Relaxed surfaces of SrCo5P3 (Cmcm)

Miller indices refer to the conventional cell with roughly a = 3.6 Å, b = 11.8 Å, c = 11.6 Å. A slab's termination, or an adsorbate's site, needn't be the most stable one. Unless it was free, the lattice is the bulk crystal's, which may come from another functional.

A (001) slab (20 Co, 12 P and 4 Sr atoms), relaxed in r2SCAN:
36
Lattice="6.0569 0 0 2.1198 6.8423 0 0 0 26.7605" pbc="T T F"
Sr 4.074 6.228 7.818
P 5.046 0.274 7.983
Co 5.954 2.042 8.895
Co 6.984 5.195 8.947
Co 3.881 0.699 9.886
Co 4.94 4.124 10.034
P 1.869 1.348 10.127
P 2.884 4.663 10.098
Co 0.031 0.002 10.402
Co 1.068 3.394 10.522
P 5.241 2.138 10.997
P 6.296 5.567 10.986
Co 3.199 2.752 11.339
Co 4.247 6.203 11.309
Co 1.055 1.526 12.2
Co 2.124 4.978 12.178
Sr 4.223 0.574 13.374
P 2.296 3.036 13.377
Sr 5.283 3.995 13.386
P 3.356 6.457 13.383
Co 1.064 1.556 14.583
Co 2.115 4.947 14.561
Co 4.258 6.173 15.421
Co 3.188 2.782 15.451
P 5.236 2.146 15.774
P 6.301 5.559 15.763
Co 2.128 6.815 16.239
Co 1.091 3.423 16.358
P 2.929 4.769 16.633
Co 3.88 0.702 16.726
P 1.824 1.242 16.663
Co 4.941 4.12 16.874
Co 5.924 1.774 17.814
Co 7.014 5.464 17.865
P 6.106 3.695 18.777
Sr 3.015 2.806 18.942

A (001) slab (20 Co, 12 P and 4 Sr atoms), relaxed in r2SCAN with the first 14 atoms held:
36
Lattice="6.0569 0 0 2.1198 6.8423 0 0 0 25.5925" pbc="T T F"
Co 6.004 1.896 11.044
Co 7.064 5.318 11.044
P 4.739 0.413 12.212
Sr 2.847 2.873 12.212
P 5.799 3.834 12.212
Sr 3.907 6.294 12.212
Co 6.004 1.896 13.38
Co 7.064 5.318 13.38
Co 3.883 0.675 14.31
Co 4.943 4.096 14.31
P 1.851 1.303 14.646
P 2.91 4.724 14.646
Co 0 0 15.052
Co 1.06 3.421 15.052
Co 1.149 1.666 7.798
Co 2.209 5.087 7.798
P 5.152 2.156 8.93
Co 3.138 2.774 8.911
P 6.212 5.577 8.93
Co 4.198 6.195 8.911
Co 5.949 0.064 9.245
Co 7.009 3.485 9.245
P 1.826 1.311 9.854
P 2.886 4.732 9.854
Co 3.878 0.675 10.158
Co 4.938 4.096 10.158
P 5.303 2.108 15.481
P 6.363 5.529 15.481
Co 3.249 2.744 15.72
Co 4.308 6.165 15.72
Co 1.155 1.516 16.712
Co 2.215 4.937 16.712
P 2.321 3.03 17.742
P 3.381 6.451 17.742
Sr 4.195 0.576 17.827
Sr 5.255 3.997 17.827

A (130) slab (40 Co, 24 P and 8 Sr atoms, net moment 0.3 μB), relaxed in r2SCAN:
72
Lattice="7.8941 0 0 0 11.3605 0 0 0 26.652" pbc="T T F"
P 1.507 2.84 7.74
Sr 6.121 2.84 7.941
Co 0.881 0.823 8.434
Co 0.881 4.857 8.434
Co 3.222 1.681 8.602
Co 3.222 3.999 8.602
P 2.659 6.009 9.045
P 2.659 11.032 9.045
Co 4.9 5.785 9.383
Co 4.9 11.255 9.383
P 7.076 0.442 9.704
P 7.076 5.238 9.704
P 3.953 2.84 10.322
Co 1.042 6.417 10.429
Co 6.516 7.301 10.378
Co 6.516 9.74 10.378
Co 1.042 10.623 10.429
Sr 3.422 8.52 10.501
Sr 0.786 2.84 10.744
Co 3.246 0.723 10.975
Co 3.246 4.958 10.975
P 0.401 8.52 10.998
Co 5.652 1.631 11.14
Co 5.652 4.049 11.14
P 5.076 6.108 11.659
P 5.076 10.933 11.659
Co 7.336 0.026 12.038
Co 7.336 5.654 12.038
P 1.65 0.404 12.383
P 1.65 5.276 12.383
P 6.318 2.84 12.921
Co 1.086 7.364 12.859
Co 1.086 9.677 12.859
Co 3.515 6.428 13.096
Co 3.515 10.612 13.096
Sr 5.935 8.52 13.264
Sr 3.23 2.84 13.386
Co 5.649 0.748 13.558
Co 5.649 4.933 13.558
P 2.847 8.52 13.713
Co 0.183 1.684 13.792
Co 0.183 3.996 13.792
P 7.512 6.083 14.27
P 7.512 10.957 14.27
Co 1.827 5.707 14.615
Co 1.827 11.333 14.615
P 4.086 0.427 14.996
P 4.086 5.253 14.996
Co 3.507 7.325 15.512
Co 3.507 9.716 15.512
P 0.864 2.84 15.653
Co 5.916 6.404 15.676
Co 5.916 10.637 15.676
Sr 0.485 8.52 15.908
Sr 5.74 2.84 16.147
Co 0.225 0.738 16.224
Co 0.225 4.943 16.224
Co 2.644 1.622 16.272
Co 2.644 4.058 16.272
P 5.225 8.52 16.323
P 2.085 6.12 16.952
P 2.085 10.921 16.952
Co 4.262 0.11 17.262
Co 4.262 5.57 17.262
P 6.501 0.328 17.607
P 6.501 5.352 17.607
Co 5.941 7.362 18.05
Co 5.941 9.679 18.05
Co 0.387 6.501 18.221
Co 0.387 10.54 18.221
Sr 3.045 8.52 18.713
P 7.656 8.52 18.912

A (021) slab (40 Co, 24 P and 8 Sr atoms, net moment 2.6 μB), relaxed in r2SCAN with the first 22 atoms held:
72
Lattice="7.1631 0 0 -1.7925 12.7489 0 0 0 25.711" pbc="T T F"
Co 0.007 6.286 11.928
Co 3.588 6.286 11.928
P 0.003 2.171 12.071
P 3.585 2.171 12.071
P 0 8.487 12.185
P 3.582 8.487 12.185
Co 1.791 0.741 12.346
Co 5.373 0.741 12.346
Sr 1.787 10.877 12.856
Sr 5.369 10.877 12.856
Co 1.792 7.498 13.233
Co 5.374 7.498 13.233
Sr 1.798 4.119 13.61
Sr 5.379 4.119 13.61
Co 0.005 1.506 14.119
Co 3.586 1.506 14.119
P 0.003 6.509 14.28
P 3.585 6.509 14.28
P 1.792 0.076 14.395
P 5.374 0.076 14.395
Co -0.003 8.71 14.537
Co 3.578 8.71 14.537
Sr 1.823 0.651 7.817
Co -0.059 10.06 8.106
Co 3.555 10.135 8.114
Sr 0.003 6.702 8.531
Sr 3.582 6.7 8.528
P 5.349 9.109 9.049
Co 1.82 4.09 9.059
Co 5.402 4.113 9.077
P 1.757 9.131 9.053
P 0.01 2.696 9.192
P 3.614 2.697 9.196
Co 1.773 11.285 9.458
Co 5.402 11.265 9.459
Co 0.006 0.653 10.419
Co 3.587 0.652 10.429
Co 3.584 9.722 10.422
Co 0.01 9.732 10.453
P 3.592 12.068 10.518
Co 5.375 2.372 10.633
P 0.003 12.042 10.611
Co 1.797 2.379 10.653
P 1.798 5.59 10.752
P 5.383 5.599 10.756
Co 0.004 4.133 10.914
Co 3.581 4.138 10.917
Co 1.796 7.886 10.868
Co 5.369 7.892 10.873
Co 0.004 10.808 15.54
Co 1.796 7.113 15.56
Co 5.369 7.116 15.558
Co 3.576 10.826 15.586
P 1.805 9.375 15.742
P 5.354 9.378 15.743
Co 1.789 12.58 15.806
Co 5.372 12.592 15.82
P 0.003 2.928 15.898
P 3.585 2.937 15.903
Co 1.804 1.512 16.085
Co 5.369 1.512 16.091
Co 0.001 5.296 16.116
Co 3.584 5.29 16.107
Co 1.78 3.738 16.899
Co 5.388 3.741 16.901
P 1.813 5.852 17.278
P 5.353 5.852 17.277
P 0.011 12.248 17.296
P 3.574 12.277 17.312
Co 1.774 10.892 17.361
Co 5.392 10.901 17.354
Sr 0.005 8.19 17.965

A (112) slab (40 Co, 24 P and 8 Sr atoms), relaxed in r2SCAN:
72
Lattice="6.0569 0 0 2.1198 13.2619 0 0 0 27.8295" pbc="T T F"
P 6.993 6.867 7.896
Sr 4.067 7.671 8.119
P 4.181 4.471 8.23
P 5.297 10.533 8.601
Co 2.28 5.312 8.726
Co 7.111 9.15 8.802
Co 4.893 2.669 9.141
Co 5.968 5.232 9.238
Co 7.141 11.52 9.426
Co 3.295 10.489 9.477
Co 4.988 12.31 9.904
Sr 1.79 2.118 10.137
Co 7.146 7.158 10.068
Co 4.931 0.565 10.259
P 2.92 12.536 10.412
Co 3.893 4.559 10.476
P 2.382 8.858 10.631
P 1.842 5.187 10.884
P 5.248 6.332 11.095
P 4.739 2.585 11.315
Co 3.22 6.916 11.469
Sr 5.329 9.326 11.461
Co 2.178 10.875 11.725
P 6.339 12.229 11.652
Co 6.006 4.413 11.909
Co 4.283 12.26 12.326
Co 7.111 6.621 12.489
Co 2.129 13.26 12.479
Co 3.874 0.975 12.635
Co 2.181 8.86 12.889
Co 6.025 2.412 13.154
P 1.843 1.017 13.348
Sr 2.842 3.898 13.394
Co 4.933 6.336 13.392
P 3.422 10.613 13.626
P 2.904 6.953 13.765
P 6.333 8.073 14.065
P 5.814 4.413 14.203
Co 4.303 8.69 14.438
Sr 6.394 11.128 14.436
P 5.273 0.747 14.482
Co 3.212 12.614 14.676
Co 0.999 6.166 14.941
Co 3.242 0.79 15.195
Co 2.125 8.405 15.34
Co 1.05 1.766 15.351
Co 4.953 2.766 15.504
Co 3.23 10.613 15.921
Co 1.001 4.151 16.104
P 2.897 2.797 16.178
Sr 3.907 5.7 16.369
Co 6.016 8.11 16.361
P 4.497 12.441 16.514
P 3.988 8.694 16.735
P 7.394 9.839 16.945
P 6.854 6.168 17.199
P 6.316 2.49 17.418
Co 5.343 10.467 17.354
Co 2.186 1.199 17.571
Sr 7.446 12.908 17.693
Co 2.09 7.868 17.761
Co 4.249 2.716 17.926
Co 2.095 3.506 18.404
Co 5.941 4.537 18.353
Co 3.268 9.794 18.592
Co 4.342 12.357 18.689
Co 2.125 5.876 19.028
Co 6.957 9.714 19.104
P 3.939 4.493 19.229
P 5.055 10.555 19.6
Sr 5.169 7.355 19.711
P 2.243 8.159 19.933
